Relaxed surfaces of InAlTeO6 (P312)

Miller indices refer to the conventional cell with roughly a = 5.0 Å, c = 4.5 Å. A slab's termination, or an adsorbate's site, needn't be the most stable one. Unless it was free, the lattice is the bulk crystal's, which may come from another functional.

A (0001) slab (6 Al, 6 In, 36 O and 6 Te atoms), relaxed in r2SCAN+rVV10:
54
Lattice="4.9885 0 0 0 8.6403 0 0 0 28.0741" pbc="T T F"
In 0.03 8.559 8.212
O 2.014 0.024 8.263
O 4.075 1.681 8.322
O 1.475 6.046 8.328
O 3.918 6.915 8.254
O 1.541 2.711 8.405
O 4.298 4.236 8.426
Te 2.502 1.536 9.432
Al 0.036 2.923 9.418
Te 4.963 5.659 9.352
Al 2.453 7.139 9.404
O 0.781 7.246 10.33
O 3.281 8.635 10.339
O 0.841 1.442 10.426
O 3.443 2.754 10.542
O 0.736 4.322 10.533
O 3.368 5.899 10.469
In 2.52 4.35 11.722
In 4.964 8.621 11.79
O 4.112 1.556 13.006
O 1.595 2.778 12.99
O 4.286 4.309 13.006
O 1.596 5.906 12.987
O 4.061 7.087 13.003
O 1.807 8.63 12.988
Te 2.496 1.444 14.035
Al 0.01 2.884 14.025
Te 4.987 5.764 14.039
Al 2.484 7.205 14.049
O 0.898 1.586 15.087
O 3.421 2.766 15.071
O 0.687 4.309 15.086
O 3.37 5.876 15.068
O 0.9 7.098 15.084
O 3.196 8.629 15.069
In 2.519 4.301 16.284
In 4.963 0.03 16.352
O 1.758 0.002 17.541
O 4.039 7.075 17.532
O 4.115 1.578 17.605
O 1.654 5.762 17.648
O 1.714 2.926 17.744
O 4.202 4.315 17.735
Te 4.981 5.856 18.642
Te 2.519 1.339 18.722
Al 0.041 2.819 18.67
Al 2.458 7.243 18.656
O 3.185 8.556 19.648
O 1.019 1.726 19.746
O 0.953 7.031 19.669
O 3.564 2.594 19.82
O 0.48 4.344 19.811
O 3.408 6.001 19.752
In 2.464 4.239 19.862

A (2-1-12) slab (7 Al, 7 In, 42 O and 7 Te atoms), relaxed in r2SCAN+rVV10:
63
Lattice="6.7707 0 0 0 8.6403 0 0 0 26.9351" pbc="T T F"
O 0.044 0.034 7.211
O 2.185 1.514 8.032
O 2.11 6.997 8.031
In 3.546 0.087 8.435
Te 0.329 7.315 8.44
Al 0.497 1.389 8.456
O 5.263 1.549 8.62
O 5.155 7.086 8.627
O 4.824 4.34 8.821
O 0.35 2.873 9.56
O 0.271 5.769 9.586
O 0.487 0.012 9.763
Te 5.177 2.917 9.958
Al 5.142 5.724 9.969
In 1.81 4.299 10.176
O 3.286 2.749 10.403
O 3.28 5.866 10.375
O 3.189 0.009 10.557
O 5.409 4.326 11.287
O 5.256 1.579 11.383
O 5.253 7.05 11.379
Al 3.399 1.453 11.749
In 6.71 0.007 11.83
Te 3.377 7.188 11.765
O 1.504 1.544 12.079
O 1.483 7.072 12.103
O 1.341 4.33 12.25
O 3.603 0.013 12.997
O 3.435 2.747 13.134
O 3.42 5.864 13.152
Te 1.548 2.856 13.468
In 4.933 4.303 13.468
Al 1.548 5.765 13.468
O 6.431 2.747 13.801
O 6.446 5.864 13.784
O 6.263 0.013 13.938
O 1.755 4.33 14.685
O 1.612 7.072 14.832
O 1.592 1.544 14.856
In 3.157 0.007 15.105
Al 6.467 1.453 15.186
Te 6.489 7.188 15.17
O 4.61 1.579 15.552
O 4.457 4.326 15.648
O 4.614 7.05 15.556
O 6.677 0.009 16.378
O 6.58 2.749 16.532
O 6.586 5.866 16.56
In 1.285 4.299 16.759
Te 4.689 2.917 16.978
Al 4.724 5.724 16.966
O 2.608 0.012 17.172
O 2.825 5.769 17.349
O 2.745 2.873 17.375
O 5.042 4.34 18.115
O 4.603 1.549 18.315
O 4.711 7.086 18.308
In 6.32 0.087 18.5
Al 2.599 1.389 18.479
Te 2.766 7.315 18.495
O 0.911 1.514 18.903
O 0.985 6.997 18.904
O 3.051 0.034 19.724

A (10-10) slab (3 Al, 3 In, 18 O and 3 Te atoms), relaxed in r2SCAN+rVV10 with the first 9 atoms held:
27
Lattice="4.578 0 0 0 4.9885 0 0 0 25.875" pbc="T T F"
Al 2.289 2.494 11.49
O 1.251 0.91 11.596
O 3.327 4.079 11.596
O 3.327 1.61 12.809
O 1.251 3.379 12.809
Te 2.289 0 12.93
O 1.251 0.7 14.385
In 0 2.494 14.37
O 3.327 4.288 14.385
O 3.172 1.473 7.202
O 1.406 3.515 7.202
Al 2.289 0 7.514
O 1.142 0.929 8.542
O 3.436 4.06 8.542
Te 2.289 2.494 8.551
O 3.295 1.769 10.043
O 1.283 3.219 10.043
In 0 0 10.107
Al 2.289 0 15.78
O 3.321 1.59 15.948
O 1.257 3.399 15.948
O 1.261 0.916 17.068
O 3.317 4.073 17.068
Te 2.289 2.494 17.357
In 0 0 18.365
O 3.332 1.646 18.728
O 1.246 3.343 18.728

A (0001) slab (10 Al, 10 In, 60 O and 10 Te atoms), relaxed in r2SCAN+rVV10 with the first 32 atoms held:
90
Lattice="4.9885 0 0 0 8.6403 0 0 0 37.2301" pbc="T T F"
O 0.884 1.561 15.075
O 3.404 2.774 15.075
O 0.7 4.305 15.075
O 3.379 5.881 15.075
O 0.91 7.094 15.075
O 3.194 8.626 15.075
In 0 0 16.326
In 2.494 4.32 16.326
O 4.104 1.561 17.577
O 1.584 2.774 17.577
O 4.288 4.305 17.577
O 1.61 5.881 17.577
O 4.079 7.094 17.577
O 1.794 8.626 17.577
Te 2.494 1.44 18.615
Al 0 2.88 18.615
Te 0 5.76 18.615
Al 2.494 7.2 18.615
O 0.884 1.561 19.653
O 3.404 2.774 19.653
O 0.7 4.305 19.653
O 3.379 5.881 19.653
O 0.91 7.094 19.653
O 3.194 8.626 19.653
In 0 0 20.904
In 2.494 4.32 20.904
O 4.104 1.561 22.155
O 1.584 2.774 22.155
O 4.288 4.305 22.155
O 1.61 5.881 22.155
O 4.079 7.094 22.155
O 1.794 8.626 22.155
In 0.031 8.555 8.215
O 2.016 0.017 8.26
O 4.075 1.677 8.318
O 1.478 6.039 8.329
O 3.92 6.909 8.254
O 1.541 2.706 8.402
O 4.298 4.233 8.424
Te 2.503 1.53 9.428
Al 0.036 2.92 9.416
Te 4.965 5.654 9.351
Al 2.455 7.131 9.406
O 0.783 7.24 10.332
O 3.284 8.631 10.337
O 0.841 1.435 10.422
O 3.443 2.75 10.539
O 0.736 4.314 10.53
O 3.37 5.892 10.47
In 2.518 4.341 11.722
In 4.968 8.621 11.79
O 4.108 1.555 13.007
O 1.587 2.769 12.988
O 4.284 4.304 13.005
O 1.599 5.901 12.984
O 4.068 7.084 13.002
O 1.814 8.625 12.985
Te 2.493 1.444 14.036
Al 0.002 2.88 14.032
Te 0.001 5.756 14.036
Al 2.492 7.2 14.041
Te 2.493 1.436 23.194
Al 0.002 2.88 23.189
Te 0.001 5.764 23.194
Al 2.492 7.2 23.198
O 0.895 1.581 24.246
O 3.415 2.764 24.228
O 0.68 4.305 24.246
O 3.374 5.875 24.223
O 0.908 7.089 24.243
O 3.198 8.624 24.225
In 2.515 4.301 25.44
In 4.965 0.021 25.508
O 4.039 7.07 26.691
O 1.758 8.634 26.7
O 4.113 1.572 26.761
O 1.653 5.755 26.808
O 1.711 2.92 26.899
O 4.198 4.31 26.893
Al 0.039 2.811 27.825
Te 4.98 5.85 27.802
Al 2.458 7.24 27.815
Te 2.518 1.334 27.879
O 0.953 7.026 28.828
O 3.184 8.553 28.806
O 1.017 1.719 28.902
O 3.407 5.998 28.912
O 3.562 2.589 28.976
In 2.463 4.235 29.015
O 0.478 4.337 28.97

A (2-1-12) slab (10 Al, 10 In, 60 O and 10 Te atoms), relaxed in r2SCAN+rVV10 with the first 36 atoms held:
90
Lattice="6.7707 0 0 0 8.6403 0 0 0 31.9945" pbc="T T F"
O 3.571 0.015 13.019
O 3.436 2.759 13.144
O 3.417 5.866 13.161
Te 1.548 2.88 13.468
In 4.933 4.32 13.468
Al 1.548 5.76 13.468
O 6.431 2.759 13.791
O 6.449 5.866 13.774
O 6.295 0.015 13.916
O 1.734 4.335 14.706
O 1.579 1.546 14.847
O 1.598 7.079 14.83
In 3.095 0 15.154
Al 6.481 1.44 15.154
Te 6.481 7.2 15.154
O 4.612 1.546 15.461
O 4.593 7.079 15.478
O 4.457 4.335 15.602
O 6.667 0.015 16.392
O 6.531 2.759 16.517
O 6.512 5.866 16.534
Te 4.643 2.88 16.84
In 1.258 4.32 16.84
Al 4.643 5.76 16.84
O 2.774 5.866 17.147
O 2.755 2.759 17.164
O 2.62 0.015 17.289
O 4.829 4.335 18.079
O 4.675 1.546 18.22
O 4.693 7.079 18.203
In 6.191 0 18.527
Al 2.805 1.44 18.527
Te 2.805 7.2 18.527
O 0.936 1.546 18.834
O 0.918 7.079 18.851
O 0.782 4.335 18.975
O 0.044 0.043 7.212
O 2.185 1.528 8.036
O 2.111 7.007 8.032
In 3.545 0.101 8.445
Te 0.329 7.322 8.439
Al 0.497 1.401 8.457
O 5.264 1.557 8.627
O 5.156 7.097 8.634
O 4.82 4.348 8.829
O 0.351 2.883 9.564
O 0.272 5.778 9.587
O 0.494 0.023 9.759
Te 5.177 2.925 9.966
Al 5.141 5.734 9.976
In 1.817 4.308 10.171
O 3.288 2.756 10.413
O 3.282 5.877 10.383
O 3.189 0.018 10.567
O 5.412 4.335 11.293
O 5.257 1.584 11.391
O 5.252 7.061 11.388
In 6.722 0.016 11.816
Al 3.399 1.458 11.765
Te 3.375 7.199 11.778
O 1.504 1.565 12.079
O 1.481 7.072 12.103
O 1.344 4.344 12.246
O 3.009 0.024 19.749
O 2.872 2.752 19.892
O 2.849 5.886 19.915
Te 0.978 2.878 20.217
In 4.401 4.336 20.179
Al 0.954 5.778 20.229
O 5.872 2.741 20.607
O 5.867 5.904 20.603
O 5.712 0.015 20.702
O 1.164 4.338 21.427
O 1.071 1.556 21.611
O 1.065 7.076 21.582
In 2.536 8.628 21.823
Al 5.983 1.414 22.019
Te 5.947 7.245 22.029
O 3.859 4.343 22.235
O 4.082 1.458 22.407
O 4.003 7.203 22.431
O 6.304 0.028 23.166
O 5.968 2.777 23.361
O 5.86 5.878 23.367
In 0.808 4.421 23.549
Al 3.856 5.721 23.537
Te 4.024 3.002 23.556
O 2.242 2.687 23.962
O 2.168 5.848 23.958
O 4.309 4.363 24.783
